Relaxed structures: Ga3Ti on amorphous SiO2

The learned potential PET-MAD made the oxide and the electrode by melting and quenching. DFT then relaxed the atoms toward forces of 0.1 eV/Å.

A periodic stack of oxide and electrode (Ga49O68Si34Ti16), relaxed in r2SCAN:
167
Lattice="10.5 0 0 0 10.5 0 0 0 26.0582" pbc="T T T"
O 3.64 7.816 0.045
Si 5.25 1.399 0.083
O 3.903 2.263 0.198
Si 2.053 7.475 0.246
O 4.847 10.326 0.203
O 1.625 5.908 0.299
O 6.227 8.093 0.42
O 8.127 3.572 0.451
O 8.602 9.315 0.648
Si 4.767 8.78 0.692
Si 2.616 2.795 0.988
O 6.361 1.717 1.216
Si 7.558 8.288 1.325
O 1.569 8.376 1.5
Si 7.729 2.49 1.623
O 8.371 6.896 1.653
O 1.933 1.592 1.807
O 8.936 1.429 1.908
O 3.111 3.926 2.04
O 4.476 8.796 2.289
O 7.026 8.744 2.788
O 10.349 9.708 2.852
O 7.363 3.213 3.049
Si 1.343 9.017 2.986
Si 9.576 0.616 3.19
Si 8.562 6.564 3.214
Si 1.793 1.348 3.405
Si 5.55 9.056 3.465
Si 3.359 3.856 3.637
O 2.234 10.28 3.559
O 9.522 5.301 3.731
O 0.246 1.54 3.844
O 5.745 0.108 3.857
O 4.931 3.686 3.944
O 7.12 6.362 3.968
O 1.778 7.78 3.96
O 2.651 2.486 4.187
O 2.807 5.245 4.242
O 9.436 7.602 4.179
O 8.395 0.419 4.251
Si 6.424 3.29 4.363
O 5.084 8.262 4.769
Si 6.935 0.402 4.935
Si 2.246 6.589 4.961
Si 9.892 6.268 5.056
O 6.536 1.958 5.326
O 6.919 4.322 5.486
Si 7.174 5.892 5.529
O 0.841 6.156 5.697
O 8.682 6.098 6.144
O 3.308 7.051 6.077
O 6.871 9.935 6.174
Si 4.756 7.817 6.336
O 6.034 6.611 6.445
Ga 6.491 2.144 7.532
Ga 9.637 10.079 7.728
Ga 6.85 9.976 8.08
Ga 0.699 1.711 8.17
Ga 4.428 3.374 8.412
Ti 6.263 6.93 8.514
Ga 9.778 3.919 8.586
Ga 6.962 4.329 8.728
Ga 4.499 0.818 8.901
Ga 2.039 3.946 8.851
Ga 0.27 8.056 8.958
Ga 8.75 6.344 9.052
Ti 8.424 1.677 9.218
Ga 2.312 9.826 9.221
Ga 2.654 7.119 9.603
Ti 4.854 8.781 9.744
Ti 8.254 8.854 10.011
Ga 10.398 0.139 10.134
Ti 0.521 5.599 10.236
Ti 4.505 5.194 10.415
Ga 6.107 2.733 10.496
Ga 6.591 0.326 10.816
Ga 10.178 2.962 11.039
Ga 6.552 7.035 11.131
Ti 8.042 4.49 11.309
Ga 2.183 3.769 11.694
Ti 4.186 1.602 11.825
Ga 3.101 9.487 11.832
Ga 1.503 1.143 11.943
Ti 0.358 8.854 11.94
Ga 9.344 6.629 11.971
Ga 4.194 7.159 12.142
Ti 9.123 0.793 12.288
Ga 1.542 6.594 12.439
Ga 5.613 3.934 12.675
Ga 8.271 8.746 12.712
Ti 5.681 9.308 12.773
Ti 10.274 4.498 13.308
Ga 6.412 1.236 13.486
Ti 3.489 5.135 13.638
Ti 7.194 5.967 13.58
Ga 8.002 3.202 13.762
Ga 3.572 0.231 14.089
Ti 2.532 8.19 14.226
Ga 0.762 10.252 14.184
Ga 10.345 2.079 14.443
Ti 10.084 7.807 14.533
Ga 4.282 2.632 14.644
Ga 1.904 3.384 14.576
Ga 5.036 7.357 14.578
Ga 8.471 0.002 14.783
Ga 1.285 5.893 15.101
Ga 7.398 8.069 15.156
Ga 5.795 4.882 15.603
Ga 9.065 5.51 15.718
Ga 6.44 2.324 16.049
Ga 3.595 6.041 16.345
Ga 3.941 9.247 16.298
Ga 8.821 3.15 16.545
Ga 6.221 10.261 16.453
Ga 1.195 9.288 16.663
Ga 10.189 0.796 16.775
Ga 8.604 9.291 17.128
Ga 1.619 6.924 17.574
Ga 9.635 7.087 17.658
O 3.108 9.759 19.961
O 3.162 2.1 20.079
O 4.465 4.607 20.054
O 7.69 0.432 20.213
O 4.75 7.389 20.208
O 9.762 9.154 20.488
O 5.651 2.31 20.578
Si 2.753 0.676 20.748
Si 4.25 3.133 20.747
Si 4.309 8.898 20.685
O 5.426 10.09 20.704
O 1.147 0.636 20.919
Si 6.334 0.916 20.985
Si 4.708 5.936 21.001
Si 8.422 9.838 21.167
Si 0.193 10.015 21.556
O 6.039 5.57 21.925
O 7.352 8.835 21.876
O 3.438 5.958 22.03
O 3.515 0.664 22.215
O 3.808 8.626 22.21
O 9.362 0.159 22.267
O 3.753 3.422 22.284
O 6.875 1.151 22.506
O 0.978 9.104 22.621
Si 3.436 4.776 23.155
Si 3.907 9.908 23.196
Si 6.716 8.726 23.389
Si 6.104 5.741 23.579
O 6.02 7.335 23.718
O 5.474 9.79 23.691
O 8.216 3.01 23.885
Si 7.276 1.696 23.969
O 2.032 4.789 23.953
O 4.73 5.042 24.132
Si 1.233 9.299 24.207
O 8.068 8.823 24.271
O 2.733 9.957 24.334
O 7.396 5.285 24.465
O 5.859 1.902 24.727
O 1.304 7.875 24.928
O 10.467 10.05 24.902
O 8.125 0.756 24.974
Si 8.469 4.164 25.006
O 10.011 4.732 25.007
Si 8.878 9.865 25.202
Si 1.126 4.741 25.315
O 1.496 3.35 26.038

A periodic stack of oxide and electrode (Ga49O68Si34Ti16), relaxed in r2SCAN:
167
Lattice="10.5 0 0 0 10.5 0 0 0 27.0803" pbc="T T T"
O 1.857 6.521 0.122
O 4.052 0.687 0.266
O 3.103 4.212 0.767
O 5.713 9.233 0.992
Si 7.1 8.428 1.145
O 10.448 8.179 1.218
Si 0.937 6.911 1.41
O 8.251 9.494 1.513
Si 4.662 10.353 1.485
O 0.096 5.542 1.658
O 10.49 0.21 2.115
O 2.109 1.966 2.075
O 3.411 9.525 2.106
Si 2.855 3.432 2.192
Si 9.714 9.289 2.164
O 6.935 7.275 2.309
O 5.393 0.948 2.435
O 10.309 2.932 2.551
Si 0.668 1.541 2.748
O 1.857 7.398 2.67
Si 0.283 4.463 2.86
O 4.226 3.194 3.007
O 4.386 7.206 3.014
O 1.891 4.359 3.116
Si 3.147 8.263 3.083
Si 5.871 7.596 3.484
Si 4.969 1.909 3.658
O 9.469 8.706 3.67
O 5.99 9.233 3.795
O 10.047 5.186 4.069
O 0.91 1.095 4.307
O 6.208 2.523 4.52
O 4.04 1.021 4.644
O 3.04 8.931 4.558
O 8.943 2.534 4.763
O 6.135 7.264 5.078
Si 7.48 3.146 5.249
O 7.674 4.787 5.162
Si 9.247 8.595 5.279
Si 9.2 5.392 5.411
Si 6.251 8.904 5.396
Si 3.616 10.175 5.447
O 9.276 7.004 5.734
Si 0.791 0.449 5.794
O 7.794 9.204 5.796
O 10.399 9.578 5.894
O 5.006 9.617 6.187
O 2.307 0.121 6.33
Si 9.463 2.741 6.338
O 9.91 4.333 6.486
O 0.062 1.618 6.714
O 7.858 2.703 6.824
Ga 4.631 5.491 8.619
Ga 2.517 7.035 8.838
Ga 0.323 8.216 9.001
Ga 4.686 3.014 9.254
Ga 8.713 4.77 9.503
Ga 4.921 0.587 9.827
Ga 0.57 3.654 9.894
Ga 9.79 1.583 10.04
Ga 8.449 7.387 9.966
Ga 3.981 8.802 9.96
Ga 1.516 0.112 10.214
Ga 2.638 4.947 10.375
Ga 6.931 3.317 10.53
Ga 5.954 6.491 10.497
Ga 7.514 0.713 10.656
Ti 9.661 9.546 10.966
Ga 2.958 2.263 11.073
Ti 0.143 6.14 11.208
Ti 6.577 8.924 11.17
Ga 1.549 8.28 11.368
Ti 3.697 6.99 11.909
Ti 4.762 4.442 12.004
Ga 7.967 5.484 11.975
Ga 9.878 3.818 12.165
Ti 0.592 1.511 12.534
Ti 5.68 1.64 12.576
Ti 2.797 10.282 12.578
Ga 8.92 7.662 12.837
Ga 8.423 1.899 12.868
Ti 1.804 4.568 12.933
Ga 5.181 9.399 13.18
Ga 3.269 2.374 13.543
Ti 6.198 6.734 13.505
Ga 6.797 3.976 13.612
Ga 0.143 9.629 13.575
Ti 7.768 9.966 13.588
Ti 1.074 7.131 13.814
Ga 3.707 5.92 14.205
Ti 9.484 5.389 14.383
Ga 0.361 3.056 14.615
Ga 3.184 8.528 14.576
Ga 1.772 0.716 14.911
Ga 6.959 1.713 15.055
Ti 4.448 0.569 15.185
Ti 4.787 3.675 15.335
Ti 9.576 0.913 15.358
Ga 8.085 7.443 15.44
Ga 5.681 8.542 15.53
Ga 1.832 4.932 15.718
Ga 7.144 4.989 15.96
Ga 0.121 8.963 16.083
Ga 8.964 3.326 16.344
Ga 7.792 9.83 16.429
Ga 4.963 6.134 16.746
Ga 10.448 6.376 16.726
Ga 2.885 2.736 16.86
Ga 2.458 7.277 16.941
Ga 5.632 2.228 17.341
Ga 2.861 9.793 17.303
Ga 1.028 1.169 17.402
Ga 5.446 10.114 17.71
Ga 8.064 1.639 18.069
Ga 8.972 7.72 18.197
Ga 6.397 7.79 18.186
Ga 9.594 10.199 18.424
O 0.636 3.513 19.885
O 2.929 2.491 20.761
O 6.512 6.033 20.915
O 5.384 1.256 20.95
Si 1.33 2.471 20.991
O 9.003 4.629 21.045
O 0.822 0.931 21.102
Si 0.114 4.491 21.129
O 0.563 8.657 21.155
O 5.07 3.905 21.44
O 0.696 5.992 21.433
Si 4.366 2.471 21.466
Si 7.981 5.751 21.629
O 8.861 7.105 21.746
Si 10.471 7.355 21.947
Si 0.695 10.075 21.985
Si 5.746 5.191 22.137
O 0.796 3.449 22.218
Si 5.349 0.611 22.467
O 4.638 9.664 22.609
O 7.202 5.044 22.922
O 2.012 9.945 22.927
O 9.811 10.078 22.871
O 4.289 1.804 22.97
O 4.626 5.825 23.091
O 6.731 0.7 23.299
O 0.117 7.731 23.552
Si 3.368 9.412 23.621
O 3.286 7.846 24.016
Si 9.676 8.973 24.088
O 8.236 8.275 24.341
O 0.375 1.931 24.401
Si 4.319 6.669 24.447
Si 6.835 0.795 24.93
O 5.728 7.35 24.891
O 3.683 10.239 24.962
O 8.313 1.345 25.344
Si 9.922 1.051 25.447
Si 6.978 8.255 25.367
O 10.097 9.912 25.367
O 5.548 1.643 25.457
O 6.582 9.812 25.519
O 2.838 2.126 25.583
Si 1.286 2.568 25.648
O 3.661 5.682 25.57
Si 4.042 1.073 25.799
O 1.396 4.182 25.878
Si 2.515 5.142 26.618
O 0.264 1.748 26.708
O 7.428 7.704 26.82

A periodic stack of oxide and electrode (Ga49O68Si34Ti16), relaxed in r2SCAN:
167
Lattice="10.5 0 0 0 10.5 0 0 0 27.3159" pbc="T T T"
Si 2.613 5.627 0.1
O 0.253 2.331 0.52
Si 1.204 9.799 0.453
O 1.072 5.742 0.636
Si 10.476 6.949 0.611
O 0.731 8.34 0.912
O 6.271 8.819 0.991
O 3.515 4.814 1.202
Si 3.68 3.183 1.311
O 1.292 0.271 1.743
O 9.265 6.861 1.672
Si 0.943 1.852 1.924
O 4.961 2.6 2.113
O 2.337 2.661 2.061
O 6.87 0.657 2.355
Si 6.553 9.534 2.39
O 5.047 9.457 3.041
Si 6.031 1.871 3.094
Si 8.914 7.46 3.131
O 7.813 8.69 3.065
O 10.422 2.085 3.169
O 6.879 3.067 3.787
O 10.37 7.798 3.831
O 8.355 6.204 3.982
O 2.846 0.558 4.203
Si 4.33 10.33 4.203
O 5.328 1.105 4.36
Si 10.114 2.555 4.71
O 10.135 4.194 4.687
O 4.268 5.128 5.06
O 1.887 6.2 5.136
Si 9.105 5.378 5.165
Si 0.645 7.278 5.177
O 4.167 9.204 5.346
O 8.627 2.218 5.385
Si 7.276 3.228 5.371
Si 2.353 1.27 5.618
O 0.825 1.84 5.555
O 1.33 8.623 5.754
O 3.338 2.531 5.9
O 7.883 4.638 5.908
O 9.977 6.474 6.008
Si 4.313 3.815 6.105
Si 3.229 5.997 6.062
O 5.843 3.209 6.209
Si 2.844 8.966 6.266
O 2.566 0.054 6.733
O 3.35 7.463 6.834
O 3.468 4.79 7.202
Ga 7.29 7.948 8.833
Ga 9.725 1.241 9.239
Ga 0.863 9.48 9.169
Ga 4.262 1.245 9.449
Ga 6.291 10.27 9.439
Ga 1.751 1.481 9.708
Ga 1.903 5.209 9.827
Ga 2.807 7.557 9.816
Ga 9.833 5.706 9.875
Ga 5.878 3.045 10.122
Ga 8.249 3.892 10.435
Ga 5.206 7.967 10.351
Ga 8.791 9.177 10.471
Ga 4.791 5.371 10.66
Ti 0.433 3.31 11.028
Ti 7.889 1.345 11.125
Ti 7.662 6.672 11.125
Ti 0.596 7.672 11.235
Ti 3.022 9.918 11.176
Ti 3.251 3.275 11.264
Ga 0.234 0.075 11.469
Ga 5.318 1.239 11.942
Ti 6.675 9.319 12.265
Ga 1.593 5.337 12.375
Ga 1.987 1.44 12.731
Ga 2.943 7.516 12.671
Ti 6.409 3.913 12.773
Ga 9.511 5.375 12.759
Ga 5.471 6.793 12.829
Ga 9.192 2.706 12.975
Ga 9.14 8.071 13.079
Ga 8.877 0.162 13.233
Ti 1.336 9.456 13.57
Ga 4.261 9.852 13.581
Ga 4.123 2.65 13.842
Ti 3.593 5.364 14.144
Ti 1.263 3.491 14.194
Ti 6.428 0.969 14.399
Ti 0.619 6.931 14.442
Ti 7.507 6.261 14.482
Ga 6.403 8.741 14.81
Ga 0.143 1.071 14.956
Ga 7.929 3.392 15.003
Ti 2.874 0.669 15.405
Ga 5.65 4.179 15.416
Ga 2.957 8.056 15.392
Ti 8.867 9.338 15.426
Ga 9.664 5.18 15.826
Ga 5.18 6.683 15.8
Ga 3.255 3.378 16.209
Ga 1.692 5.377 16.236
Ga 0.869 9.349 16.285
Ga 8.109 1.127 16.57
Ga 5.191 1.432 16.714
Ga 0.962 2.464 17.099
Ga 9.731 7.491 17.332
Ga 7.188 8.007 17.319
Ga 7.423 5.247 17.5
Ga 9.053 3.209 17.552
Ga 4.654 8.247 17.828
Ga 3.702 5.665 17.953
Ga 2.831 9.909 18.001
Ga 5.278 3.624 18.12
Ga 1.656 7.399 18.056
Ga 3.107 1.907 18.545
O 7.704 1.648 20.001
O 10.078 2.788 20.512
O 10.187 0.118 20.551
Si 9.212 1.424 20.729
O 0.208 7.855 20.898
O 0.817 5.141 21.188
O 5.916 0.28 21.435
Si 6.945 1.542 21.486
Si 10.438 9.335 21.565
Si 0.034 3.784 21.697
Si 0.8 6.646 21.845
O 8.442 1.375 22.186
O 2.273 7.155 22.325
O 9.004 9.223 22.286
O 6.173 2.662 22.412
O 3.948 9.207 22.546
O 9.245 4.311 22.563
O 1.244 9.547 22.553
O 0.895 2.864 22.737
Si 5.275 10.093 22.78
Si 2.516 8.607 23.042
O 10.359 6.561 23.171
O 6.529 9.23 23.363
Si 8.139 9.366 23.624
O 4.866 0.834 23.759
Si 9.653 5.253 23.831
Si 5.594 2.293 23.909
Si 0.832 2.97 24.363
O 8.464 0.207 24.451
O 8.644 8.183 24.546
O 4.634 3.415 24.561
O 0.301 4.476 24.683
O 2.554 8.416 24.659
O 8.387 5.63 24.757
O 2.269 2.563 24.936
O 6.759 2.104 25.007
O 10.336 1.992 25.145
Si 7.588 0.876 25.624
Si 8.429 7.024 25.599
Si 3.446 3.369 25.665
O 2.851 4.828 26.02
O 4.814 8.594 25.975
Si 3.235 8.44 26.138
O 6.732 10.165 26.219
O 7.075 7.378 26.386
O 9.765 6.957 26.49
Si 10.086 1.458 26.642
Si 6.23 8.73 26.712
O 0.123 10.434 26.749
O 8.487 1.467 26.823
O 2.622 9.671 26.996
O 3.833 2.657 27.08
O 3.052 7.125 27.057

A periodic stack of oxide and electrode (Ga49O68Si34Ti16), relaxed in r2SCAN:
167
Lattice="10.5 0 0 0 10.5 0 0 0 26.5615" pbc="T T T"
Si 8.049 4.042 0.197
O 6.773 5.037 0.154
Si 5.239 5.47 0.461
O 0.829 2.873 0.619
O 9.417 4.785 0.637
O 3.385 2.105 0.691
O 9.366 9.624 1.042
O 1.418 5.393 1.21
O 7.835 2.846 1.279
Si 0.28 4.239 1.309
O 5.095 6.866 1.282
Si 4.087 8.133 1.292
O 4.608 4.333 1.415
Si 4.225 2.838 1.853
O 2.645 7.668 1.859
O 10.482 7.442 1.974
O 5.563 1.961 2.075
Si 1.408 6.697 2.182
O 4.69 9.308 2.219
Si 9.82 8.85 2.39
Si 7.046 2.347 2.606
O 0.001 4.023 2.899
O 3.251 2.959 3.137
O 8.466 8.756 3.268
O 0.461 9.556 3.296
O 7.889 1.171 3.389
O 6.82 3.507 3.735
O 1.416 6.123 3.711
O 7.687 6.242 3.663
Si 4.956 9.488 3.788
O 1.124 1.446 3.851
O 5.379 0.491 4.236
Si 0.572 4.82 4.204
Si 7.538 7.807 4.163
Si 2.272 2.495 4.322
O 6.05 8.394 4.255
Si 0.608 0.072 4.542
O 3.554 9.355 4.592
Si 8.313 1.004 4.982
O 1.562 3.797 4.981
O 9.815 5.271 5.119
O 9.664 0.217 5.21
Si 8.315 5.853 5.152
Si 7.042 3.372 5.345
O 3.145 1.635 5.37
O 8.414 2.521 5.555
Si 3.167 0.024 5.678
O 8.178 7.419 5.652
Si 5.689 0.867 5.811
O 1.582 10.162 5.801
O 7.196 0.26 5.924
O 7.304 4.848 5.936
O 5.823 2.489 5.989
O 4.509 0.096 6.668
Ga 0.172 4.897 8.354
Ga 4.457 6.551 8.725
Ga 7.012 6.726 8.75
Ga 1.237 9.092 9.157
Ga 9.965 2.503 9.276
Ga 9.744 7.46 9.304
Ga 7.878 9.164 9.277
Ga 7.418 1.291 9.493
Ga 1.639 1.093 9.556
Ga 3.993 1.882 9.574
Ga 7.93 4.449 9.736
Ti 1.926 6.585 9.728
Ga 3.645 8.772 9.94
Ti 9.862 0.06 10.368
Ga 1.458 4.033 10.476
Ga 6.017 8.339 10.691
Ga 3.835 5.278 10.975
Ti 5.96 2.859 11.11
Ga 10.027 5.616 11.11
Ga 4.826 0.061 11.414
Ga 6.305 5.818 11.491
Ga 8.619 1.967 11.683
Ga 0.565 7.897 11.768
Ga 3.267 3.013 11.937
Ti 8.298 7.688 12.005
Ti 2.173 10.095 11.965
Ti 0.684 2.016 12.117
Ga 3.038 7.54 12.21
Ti 7.296 10.26 12.338
Ti 8.28 4.33 12.6
Ga 9.907 9.83 12.938
Ti 1.539 5.33 12.974
Ti 5.497 8.411 13.435
Ti 5.072 4.328 13.53
Ti 4.217 1.252 13.593
Ga 6.8 2.322 13.565
Ga 9.628 6.205 13.904
Ga 6.965 6.269 14.022
Ga 10.284 3.592 14.231
Ga 1.322 0.658 14.317
Ga 2.457 3.211 14.364
Ga 3.533 6.438 14.394
Ti 0.955 8.021 14.543
Ga 3.271 9.417 14.464
Ti 9.014 1.22 14.71
Ti 8.189 8.63 14.735
Ga 6.319 0.045 14.818
Ti 7.774 4.133 15.425
Ga 5.527 2.517 15.851
Ga 5.221 5.3 16.095
Ga 1.812 6.024 16.364
Ga 9.751 6.7 16.426
Ga 10.032 9.425 16.512
Ga 3.289 1.599 16.625
Ga 6.024 8.555 16.644
Ga 0.428 1.382 16.799
Ga 9.837 3.664 16.915
Ga 2.114 9.843 16.928
Ga 1.971 3.662 17.021
Ga 7.292 6.367 17.006
Ga 3.661 7.778 17.021
Ga 7.706 2.251 17.183
Ga 7.706 10.374 17.261
Ga 1.015 7.77 18.26
Ga 8.344 8.168 18.434
O 5.446 4.052 19.527
O 3.122 2.308 20.466
O 7.995 3.295 20.546
O 0.331 3.299 20.6
Si 4.222 3.574 20.561
O 2.917 4.605 20.741
Si 6.566 4.08 20.783
O 9.519 1.088 21.003
Si 1.912 3.311 21.067
O 0.437 9.174 21.101
Si 9.39 2.706 21.196
O 6.922 5.585 21.296
O 9.142 7 21.43
O 5.383 3.423 21.761
Si 10.243 10.465 21.903
Si 10.106 8.121 22.076
Si 7.893 6.398 22.304
O 1.818 3.076 22.667
O 9.269 9.415 22.728
O 9.216 2.965 22.782
O 0.737 0.662 22.974
O 7.268 7.681 23.064
O 0.473 7.354 23.206
O 8.421 5.391 23.444
O 2.724 5.312 23.476
Si 1.762 4.09 23.907
Si 9.177 4.067 23.966
O 3.883 7.563 23.996
O 5.607 9.555 24.145
O 0.222 4.442 24.28
Si 6.929 8.565 24.376
Si 1.012 0.22 24.515
O 1.675 9.251 24.511
Si 3.26 6.237 24.671
Si 0.935 7.821 24.698
Si 4.743 8.468 25.014
O 10.132 0.204 25.349
O 1.975 1.171 25.341
O 8.373 3.497 25.25
O 2.459 3.612 25.273
O 7.977 9.364 25.264
O 1.902 6.758 25.413
O 6.098 7.595 25.405
O 10.156 8.046 25.649
O 4.313 5.569 25.689
Si 9.391 9.434 26.002
Si 2.136 2.433 26.312
O 3.935 8.792 26.371

A periodic stack of oxide and electrode (Ga49O68Si34Ti16), relaxed in r2SCAN:
167
Lattice="10.5 0 0 0 10.5 0 0 0 27.0156" pbc="T T T"
O 5.748 4.709 0.18
Si 0.774 6.373 0.35
O 1.407 2.091 0.562
Si 0.466 3.431 0.732
O 4.623 8.321 0.772
O 7.428 9.861 0.864
O 0.998 4.918 1.045
O 0.953 10.02 1.063
O 0.304 7.471 1.454
Si 5.663 5.409 1.62
O 4.174 6.012 1.844
O 6.904 6.52 1.775
O 9.888 3.182 1.93
Si 3.998 7.626 2.078
Si 1.033 8.775 2.108
O 6.423 1.095 2.374
O 2.536 8.238 2.38
Si 7.546 10.377 2.362
O 9.035 0.451 2.667
O 6.244 4.587 2.946
O 8.902 5.284 3.249
Si 7.377 5.796 3.19
Si 9.696 3.878 3.385
O 4.887 7.934 3.361
O 7.266 9.187 3.449
O 0.356 9.317 3.498
Si 5.616 1.358 3.726
Si 10.128 0.239 3.862
O 0.822 1.369 4.027
O 4.259 2.193 4.047
O 0.659 3.991 4.116
Si 6.206 8.192 4.228
O 5.19 10.382 4.244
O 8.835 2.941 4.376
O 7.05 6.799 4.414
O 6.684 1.894 4.806
Si 1.021 2.68 5.021
O 9.252 0.453 5.244
Si 3.817 2.033 5.641
Si 9.042 2.022 5.716
O 2.448 2.828 5.737
O 5.59 8.529 5.746
Si 5.067 10.064 5.844
O 3.684 0.441 6.118
O 10.484 2.518 6.266
Si 6.44 1.862 6.411
O 5.025 2.667 6.583
O 6.163 0.312 6.793
O 7.926 2.286 6.892
Ga 2.805 5.839 8.406
Ga 0.378 5.561 8.664
Ga 3.682 3.324 9.254
Ga 6.747 6.254 9.323
Ga 5.102 8.405 9.256
Ga 10.046 3.37 9.533
Ga 2.838 9.531 9.607
Ga 9.049 6.882 9.88
Ga 7.1 9.929 9.925
Ga 0.365 8.693 10.113
Ga 6.122 3.793 10.205
Ti 4.453 5.828 10.378
Ga 2.298 1.498 10.45
Ga 10.352 0.767 10.605
Ga 5.352 1.332 10.556
Ti 7.959 1.848 10.636
Ga 1.946 4.573 10.767
Ga 2.253 7.144 10.8
Ga 8.496 4.325 11.386
Ga 6.461 7.991 11.583
Ti 0.042 5.987 12.041
Ti 9.069 9.148 11.981
Ga 3.786 0.103 12.236
Ti 3.867 3.23 12.22
Ti 0.396 3.177 12.311
Ga 4.181 7.873 12.537
Ti 5.706 5.417 12.628
Ga 8.141 6.553 12.682
Ti 6.371 0.11 12.809
Ga 6.349 2.795 12.823
Ga 8.922 1.217 12.986
Ga 1.169 8.199 13.024
Ti 1.401 0.628 13.116
Ti 2.65 5.666 13.226
Ti 8.389 4.085 14.071
Ga 7.693 8.767 14.215
Ga 2.33 3.001 14.278
Ga 0.373 4.873 14.425
Ga 10.271 9.735 14.522
Ti 4.264 1.355 14.594
Ti 3.155 9.336 14.587
Ga 10.32 2.277 14.773
Ti 5.041 4.062 14.852
Ti 9.53 7.114 14.903
Ga 7.009 6.111 15.009
Ga 4.5 6.855 15.025
Ga 7.056 1.803 15.075
Ga 5.856 9.923 15.346
Ga 1.459 7.615 15.876
Ga 2.658 5.219 15.953
Ti 1.423 0.636 16.133
Ga 9.525 5.328 16.888
Ga 7.697 8.044 16.94
Ga 9.153 1.032 17.027
Ga 2.884 2.734 17.001
Ga 9.979 9.123 17.058
Ga 3.992 0.181 17.192
Ga 5.496 2.262 17.311
Ga 0.271 3.096 17.266
Ga 7.867 3.192 17.258
Ga 5.219 8.402 17.345
Ga 6.665 5.478 17.537
Ga 3.247 6.912 17.944
Ga 2.116 9.149 17.882
Ga 4.281 4.606 18.017
O 8.826 4.547 19.977
O 0.774 3.161 20.343
O 0.724 5.894 20.286
Si 10.383 4.507 20.577
O 1.952 0.73 21.275
O 1.987 8.365 21.331
Si 8.252 4.888 21.514
Si 1.419 6.797 21.503
Si 1.06 2.096 21.567
O 8.136 6.501 21.642
O 9.098 8.942 21.641
O 10.066 1.367 21.759
O 2.561 5.742 22.016
O 6.922 4.16 22.063
O 9.735 4.451 22.129
Si 1.862 9.818 22.139
Si 9.556 10.388 22.311
Si 9.15 7.498 22.433
O 0.188 6.999 22.513
O 1.85 3.125 22.654
O 4.362 3.921 22.906
O 8.162 0.202 23.044
Si 2.812 4.451 23.005
O 0.451 9.877 22.986
Si 5.928 3.639 23.265
O 2.929 10.007 23.338
O 6.273 2.054 23.521
O 8.704 7.383 23.981
Si 7.561 1.249 24.095
O 8.778 2.287 24.423
O 2.563 5.207 24.463
O 6.283 4.407 24.632
O 2.044 7.99 24.636
Si 2.512 9.562 24.847
Si 2.766 6.636 25.235
O 4.344 6.996 25.402
O 7.303 0.411 25.46
O 1.483 0.086 25.61
Si 8.879 7.082 25.559
O 3.87 9.591 25.71
O 6.312 8.587 25.82
Si 9.106 2.517 25.987
O 7.797 5.961 26.027
Si 6.936 4.592 26.094
O 10.281 6.462 26.091
Si 4.787 8.352 26.192
O 8.808 8.596 26.163
O 10.281 3.579 26.275
Si 7.505 9.543 26.323
O 9.718 1.11 26.625
O 7.763 3.254 26.557
O 2.249 6.632 26.769
Si 0.785 0.681 26.967
